Relaxed surfaces of Y4NS3 (I4/mmm)

Miller indices refer to the conventional cell with roughly a = 5.4 Å, c = 10.8 Å. A slab's termination, or an adsorbate's site, needn't be the most stable one. Unless it was free, the lattice is the bulk crystal's, which may come from another functional.

A (001) slab (6 N, 18 S and 24 Y atoms), relaxed in r2SCAN with the first 16 atoms held:
48
Lattice="7.6489 0 0 0 7.6489 0 0 0 29.0979" pbc="T T F"
S 0 0 13.032
N 3.824 0 13.032
Y 1.912 1.912 13.032
Y 5.737 1.912 13.032
N 0 3.824 13.032
S 3.824 3.824 13.032
Y 1.912 5.737 13.032
Y 5.737 5.737 13.032
Y 3.824 0 15.381
Y 0 3.824 15.381
S 1.912 1.912 15.723
S 5.737 1.912 15.723
S 1.912 5.737 15.723
S 5.737 5.737 15.723
Y 0 0 16.066
Y 3.824 3.824 16.066
S 3.85 0.075 7.333
S 0.025 3.75 7.333
Y 6.219 1.403 7.664
Y 2.395 2.421 7.664
Y 5.597 5.574 7.762
Y 1.772 5.899 7.762
N 3.602 4.19 7.889
N 7.426 7.284 7.889
Y 3.823 3.861 10.231
Y 7.648 7.612 10.231
S 1.929 1.91 10.277
S 5.753 1.914 10.277
S 5.738 5.721 10.377
S 1.914 5.752 10.377
Y 3.835 0.011 10.644
Y 0.01 3.813 10.644
S 3.826 0 18.244
S 0.002 3.825 18.244
N 0.001 0.001 18.384
N 3.825 3.824 18.384
Y 1.914 1.913 18.469
Y 5.738 1.911 18.469
Y 1.913 5.737 18.468
Y 5.738 5.737 18.468
Y 0 0 20.676
Y 3.825 3.824 20.676
Y 3.825 0 20.916
Y 0.001 3.824 20.916
S 1.913 1.912 21.279
S 5.737 1.912 21.279
S 1.913 5.737 21.279
S 5.737 5.736 21.279

A (301) slab (12 N, 36 S and 48 Y atoms), relaxed in r2SCAN:
96
Lattice="5.4086 0 0 0 32.7437 0 0 0 25.9686" pbc="T T F"
S 0 5.503 7.565
S 2.704 8.091 7.935
S 0 24.464 7.922
Y 2.704 5.394 8.03
Y 0 8.36 8.303
Y 2.704 24.886 8.286
Y 2.704 10.612 8.801
S 2.704 13.29 8.756
Y 0 26.999 8.821
S 0 29.665 8.762
N 0 10.6 8.876
N 2.704 26.983 8.88
Y 0 12.869 9.045
Y 2.704 29.277 9.072
S 0 15.944 9.275
S 2.704 32.317 9.262
S 0 2.188 9.694
Y 2.704 15.871 9.726
S 2.704 18.632 9.655
Y 0 32.231 9.747
Y 2.704 2.412 9.944
Y 0 18.96 10.034
Y 0 4.854 10.241
N 2.704 4.897 10.227
Y 2.704 21.173 10.549
N 0 21.136 10.611
Y 0 23.407 10.625
S 2.704 23.859 10.733
Y 2.704 7.361 10.764
S 0 7.527 10.795
S 2.704 10.166 11.33
S 0 26.47 11.328
Y 0 10.153 11.387
Y 2.704 26.507 11.39
S 0 12.823 11.671
Y 2.704 13.034 11.659
S 2.704 29.188 11.687
Y 0 29.408 11.668
Y 0 15.488 12.024
N 2.704 15.501 11.978
N 0 31.867 11.99
Y 2.704 31.858 12.015
Y 0 1.593 12.491
S 2.704 1.773 12.537
Y 2.704 17.928 12.483
S 0 18.133 12.518
Y 2.704 4.453 12.828
S 0 4.431 12.876
Y 0 20.749 13.141
S 2.704 20.771 13.092
S 0 23.428 13.431
S 2.704 7.069 13.45
Y 0 7.274 13.485
Y 2.704 23.609 13.477
Y 2.704 9.714 13.944
N 0 9.7 13.99
Y 0 26.087 13.954
N 2.704 26.079 13.979
Y 0 12.167 14.309
S 2.704 12.379 14.297
Y 2.704 28.538 14.301
S 0 28.757 14.281
S 0 15.036 14.639
Y 2.704 15.049 14.582
Y 0 31.439 14.579
S 2.704 31.476 14.64
S 0 1.343 15.235
S 2.704 17.675 15.174
Y 0 17.841 15.204
Y 2.704 1.795 15.344
Y 0 4.029 15.42
N 2.704 4.066 15.357
N 0 20.305 15.742
Y 2.704 20.348 15.727
Y 2.704 6.242 15.935
Y 0 22.79 16.024
Y 0 9.331 16.243
Y 2.704 25.714 16.221
S 0 6.569 16.314
S 2.704 23.014 16.274
S 2.704 9.258 16.694
S 0 25.629 16.707
Y 2.704 12.333 16.923
Y 0 28.669 16.897
N 2.704 14.602 17.092
Y 2.704 30.947 17.147
N 0 30.963 17.089
S 0 11.912 17.212
Y 0 14.59 17.168
S 2.704 28.28 17.206
Y 0 0.316 17.683
Y 2.704 16.841 17.666
Y 0 19.808 17.939
S 2.704 0.738 18.047
S 0 17.111 18.034
S 2.704 19.699 18.404

A (301) slab (6 N, 18 S and 24 Y atoms), relaxed in r2SCAN with the first 20 atoms held:
48
Lattice="5.4086 0 0 -2.7043 16.3718 0 0 0 25.524" pbc="T T F"
Y 2.704 7.178 10.705
S 0 7.516 10.762
Y 0 10.17 11.206
S 2.704 10.17 11.206
S 0 12.824 11.651
Y 2.704 13.162 11.707
Y 0 15.478 12.095
N 2.704 15.478 12.095
Y 0 1.423 12.483
S 2.704 1.761 12.54
S 0 4.415 12.984
Y 2.704 4.415 12.984
S 2.704 7.069 13.429
Y 0 7.407 13.485
N 0 9.723 13.873
Y 2.704 9.723 13.873
Y 0 12.04 14.261
S 2.704 12.378 14.318
S 0 15.032 14.762
Y 2.704 15.032 14.762
S 0 5.414 7.581
S 2.704 8.019 7.897
Y 2.704 5.305 7.999
Y 0 8.293 8.242
Y 2.704 10.584 8.682
N 0 10.581 8.793
S 2.704 13.268 8.758
Y 0 12.881 9.018
S 0 15.904 9.307
S 0 2.151 9.747
Y 2.704 15.837 9.758
Y 2.704 2.391 9.956
N 2.704 4.818 10.219
Y 0 4.813 10.283
S 0 1.319 15.288
Y 2.704 1.753 15.408
N 2.704 4.046 15.413
Y 0 4 15.52
Y 2.704 6.27 15.938
Y 0 9.322 16.217
S 0 6.58 16.293
S 2.704 9.24 16.655
Y 2.704 12.225 16.936
S 0 11.852 17.196
N 2.704 14.539 17.184
Y 0 14.518 17.264
Y 0 0.287 17.763
S 2.704 0.699 18.122

A (101) slab (3 N, 9 S and 12 Y atoms), relaxed in r2SCAN with the first 8 atoms held:
24
Lattice="5.4086 0 0 -2.7043 6.0235 0 0 0 28.5903" pbc="T T F"
S 0 2.381 12.483
Y 2.704 2.381 12.483
S 2.704 4.786 13.691
Y 0 5.092 13.845
Y 0 1.167 14.899
N 2.704 1.167 14.899
Y 2.704 3.266 15.954
S 0 3.572 16.107
S 0 4.844 7.607
Y 2.704 4.66 8.027
S 0 1.177 8.745
Y 2.704 1.309 9.038
Y 0 3.56 10.049
N 2.704 3.602 10.05
Y 2.704 5.784 11.175
S 0 5.983 11.295
Y 2.704 0.002 17.275
S 2.704 6.012 17.28
S 2.704 2.359 18.548
Y 0 2.703 18.811
N 0 4.913 19.472
Y 2.704 4.823 19.58
Y 2.704 0.725 20.65
S 0 0.991 21.125

A (105) slab (12 N, 36 S and 48 Y atoms), relaxed in r2SCAN:
96
Lattice="5.4086 0 0 0 29.1066 0 0 0 27.3017" pbc="T T F"
S 0.013 1.723 7.453
Y 2.717 1.396 7.856
S 2.717 8.056 8.028
S 0.004 22.666 8.03
Y 0.012 8.113 8.55
Y 2.348 13.856 8.585
Y 2.709 22.731 8.571
S 2.707 20.077 8.927
Y 0.008 28.592 8.884
N 2.721 28.586 8.914
S 0.013 5.485 8.974
N 0.307 13.649 8.99
Y 2.716 5.607 9.245
Y 0.002 20.184 9.223
S 2.751 11.492 9.608
S 0.011 26.079 9.611
Y 2.715 26.392 9.64
Y 0.036 11.522 9.686
S 5.404 17.548 9.919
S 2.717 2.963 10.009
Y 0.014 3.129 10.396
Y 2.7 17.757 10.395
N 0.035 9.006 10.625
Y 2.697 8.969 10.607
Y 0.007 23.559 10.606
N 2.709 23.485 10.671
Y 5.393 14.945 10.757
S 2.7 15.034 10.967
Y 2.719 0.472 11.126
S 0.015 0.537 11.245
Y 0.012 6.393 11.619
Y 2.707 21.034 11.574
S 0.003 21.101 11.728
S 2.716 6.533 11.755
S 0.002 12.535 12.154
S 2.718 27.074 12.196
Y 2.715 12.63 12.397
Y 2.723 3.962 12.536
Y 0.006 18.522 12.532
N 2.697 18.485 12.548
Y 0.015 27.21 12.484
N 0.012 3.979 12.611
Y 0.014 9.86 12.838
Y 2.712 24.412 12.831
S 2.717 10.013 13.12
S 0.008 24.573 13.125
Y 2.701 15.962 13.534
S 5.405 15.955 13.459
Y 0.018 1.511 13.705
S 2.723 1.518 13.779
S 0.003 7.46 14.117
S 2.711 22.006 14.116
Y 2.706 7.612 14.398
Y 0.007 22.168 14.41
N 2.706 13.492 14.626
Y 5.407 13.51 14.701
N 0.023 28.094 14.692
Y 2.714 28.058 14.707
Y 0.004 4.843 14.841
Y 2.705 19.368 14.756
S 0.001 19.506 15.044
S 2.717 4.937 15.083
S 0.004 10.94 15.481
S 2.717 25.478 15.512
Y 2.707 11.078 15.619
Y 0.014 25.546 15.667
S 2.705 16.935 15.994
Y 0.001 17 16.112
S 0.022 2.44 16.273
Y 2.737 2.529 16.481
Y 0.023 8.504 16.63
N 2.686 8.465 16.611
Y 2.71 23.021 16.635
N 0.012 23.097 16.569
Y 2.705 14.342 16.839
Y 0.02 28.824 16.843
S 0.001 14.508 17.231
S 2.724 29.032 17.321
Y 2.685 5.954 17.55
S 5.379 5.981 17.63
Y 0.003 20.185 17.601
S 2.707 20.499 17.629
Y 0.002 11.863 17.992
Y 2.719 26.397 18.016
N 2.415 3.827 18.248
S 2.706 11.986 18.264
N 0.003 17.991 18.325
S 0.015 26.504 18.313
Y 2.704 17.987 18.356
Y 0.375 3.619 18.653
Y 2.708 9.358 18.687
Y 0.009 23.851 18.67
S 0.004 9.415 19.21
S 2.713 23.916 19.211
Y 0 16.076 19.385
S 2.703 15.752 19.79

A (112) slab (4 N, 12 S and 16 Y atoms), relaxed in r2SCAN with the first 12 atoms held:
32
Lattice="6.6027 0 0 0 7.6489 0 0 0 27.5721" pbc="T T F"
S 4.387 0 12.326
S 1.086 1.912 12.326
N 4.387 3.824 12.326
S 1.086 5.737 12.326
Y 6.302 3.824 13.687
Y 3.28 1.912 13.885
Y 3.28 5.737 13.885
Y 0.257 0 14.083
N 2.172 0 15.444
S 5.474 1.912 15.444
S 2.172 3.824 15.444
S 5.474 5.737 15.444
Y 4.51 0 7.898
Y 0.952 1.583 7.91
Y 0.952 6.066 7.91
S 3.323 1.978 9.147
S 0.062 3.824 9.142
S 3.323 5.671 9.147
N 6.524 0 9.305
Y 2.06 0 10.653
Y 5.492 1.909 10.736
Y 5.492 5.74 10.736
Y 2.46 3.824 10.904
Y 4.196 0 16.98
Y 1.108 1.79 16.958
Y 1.108 5.859 16.958
Y 4.748 3.824 17.344
N 0.265 3.824 18.045
S 6.5 0 18.506
S 3.22 1.968 18.702
S 3.22 5.68 18.702
Y 1.617 3.824 19.591

A (312) slab (7 N, 21 S and 28 Y atoms), relaxed in r2SCAN with the first 20 atoms held:
56
Lattice="6.6027 0 0 -2.2581 14.6292 0 0 0 26.6065" pbc="T T F"
S 1.086 1.658 11.725
N 2.172 5.315 11.725
S 3.258 8.972 11.725
S 4.345 12.63 11.725
Y 4.087 6.475 12.436
Y 3.28 2.986 12.54
Y -1.151 10.301 12.54
Y 0.215 14.127 12.644
N 4.387 0.658 13.355
S 5.474 4.315 13.355
S -0.043 7.972 13.355
S 1.043 11.63 13.355
Y 6.302 1.818 14.066
Y 1.065 5.644 14.17
Y 3.237 12.958 14.17
Y 2.43 9.47 14.274
S 2.172 3.315 14.985
S 3.258 6.973 14.985
N 4.345 10.63 14.985
S -1.172 14.287 14.985
Y 5.673 1.844 7.882
Y 2.333 13.437 7.87
Y 0.906 9.74 8.115
S 3.282 10.99 8.349
S 1.069 3.579 8.372
S 2.227 7.411 8.447
N 4.252 14.601 8.723
Y 2.092 1.188 9.199
Y -1.225 12.44 9.241
Y 4.489 8.803 9.383
Y 3.039 5.056 9.556
S 5.422 6.308 9.989
S 4.371 2.703 10.055
N 0.021 9.867 10.152
S 1.019 13.614 10.153
Y 0.118 4.098 10.943
Y 1.008 7.648 10.906
Y 1.96 11.217 10.866
Y 5.425 0.339 10.993
Y 3.311 0.959 15.704
Y -0.211 11.816 15.776
Y 4.64 4.788 15.937
Y -1.067 8.128 15.908
N 0.121 5.908 16.376
S 5.428 2.268 16.65
S 1.073 9.586 16.697
S 2.178 13.273 16.665
Y 3.47 10.872 17.179
Y 1.025 3.674 17.303
Y 1.979 7.081 17.315
Y 0.408 0.177 17.66
N 2.143 1.576 17.723
S 4.185 8.509 18.159
S -1.182 12.314 18.231
S 3.179 4.849 18.384
Y 3.805 2.282 18.81

A (116) slab (7 N, 21 S and 28 Y atoms), relaxed in r2SCAN:
56
Lattice="7.6489 0 0 0 12.673 0 0 0 26.6698" pbc="T T F"
Y 1.499 1.251 7.837
Y 3.878 8.252 8.211
S 1.953 6.412 8.379
S 5.729 6.372 8.424
S 3.775 0.12 8.475
N 0.308 12.493 8.831
Y 6.043 11.381 9.031
Y 3.816 4.695 9.383
Y 2.006 10.904 9.378
Y 0.002 4.837 9.567
S 1.88 2.884 9.923
S 5.759 2.906 9.982
S 7.567 9.316 10.064
N 3.592 9.098 10.198
Y 0.026 1.151 10.839
Y 1.827 7.48 10.908
Y 5.822 7.41 10.976
Y 3.821 1.361 11.118
N 0.004 5.804 11.641
S 5.71 12.089 11.634
S 3.816 5.807 11.808
S 1.962 12.109 11.774
Y 3.837 10.183 12.302
Y 1.898 4.009 12.398
Y 5.662 3.958 12.55
Y 7.634 10.479 12.78
S 0.002 2.286 13.335
N 3.936 2.286 13.335
S 1.882 8.622 13.335
S 5.768 8.622 13.335
Y 7.634 6.766 13.89
Y 5.662 0.614 14.119
Y 1.898 0.563 14.272
Y 3.837 7.061 14.368
S 1.962 5.136 14.896
S 3.816 11.438 14.862
S 5.71 5.156 15.036
N 0.004 11.441 15.028
Y 3.821 3.211 15.552
Y 5.822 9.835 15.694
Y 0.026 3.421 15.831
Y 1.827 9.765 15.762
N 3.592 8.147 16.471
S 7.567 7.929 16.606
S 1.88 1.688 16.747
S 5.759 1.666 16.688
Y 0.002 12.408 17.103
Y 2.006 6.341 17.292
Y 3.816 12.55 17.286
Y 6.043 5.863 17.638
N 0.308 4.752 17.839
S 3.775 4.452 18.195
S 5.729 10.873 18.246
S 1.953 10.832 18.291
Y 3.878 8.993 18.459
Y 1.499 3.32 18.832

A (211) slab (5 N, 15 S and 20 Y atoms), relaxed in r2SCAN with the first 14 atoms held:
40
Lattice="6.6027 0 0 -0.0429 10.1044 0 0 0 27.0247" pbc="T T F"
S 2.172 4.324 11.705
Y 5.452 9.376 11.705
S 1.086 0.714 12.295
Y 4.645 5.95 12.37
Y 3.28 2.157 12.885
N 6.56 7.209 12.885
Y 1.872 8.469 13.4
S 5.474 3.6 13.475
Y 1.065 5.043 14.065
S 4.345 10.095 14.065
Y 0.257 1.617 14.73
S 3.258 6.486 14.655
N 2.172 2.876 15.245
Y 5.452 7.928 15.245
Y 0.398 4.679 7.771
Y 5.293 0.798 8.532
S 1.053 2.207 8.611
Y 3.878 6.975 8.589
N 2.137 5.602 8.673
S 6.542 8.681 9.253
Y 3.27 3.614 9.363
Y 2.315 0.157 9.933
S 5.46 5.131 9.914
N 4.408 1.425 10.527
Y 1.022 6.538 10.605
Y 6.359 2.782 11.051
S 3.26 7.942 11.087
Y 4.184 4.166 15.784
S 1.061 9.386 15.837
S 6.545 5.712 16.484
Y 3.395 0.517 16.586
S 5.495 2.17 17.097
Y 2.23 7.305 17.126
Y 1.313 3.432 17.345
N 4.458 8.59 17.385
Y 6.453 9.979 18.125
S 3.267 5.046 18.252
Y 5.235 6.842 18.515
S 2.072 1.343 18.75
S 0.827 7.895 19.432
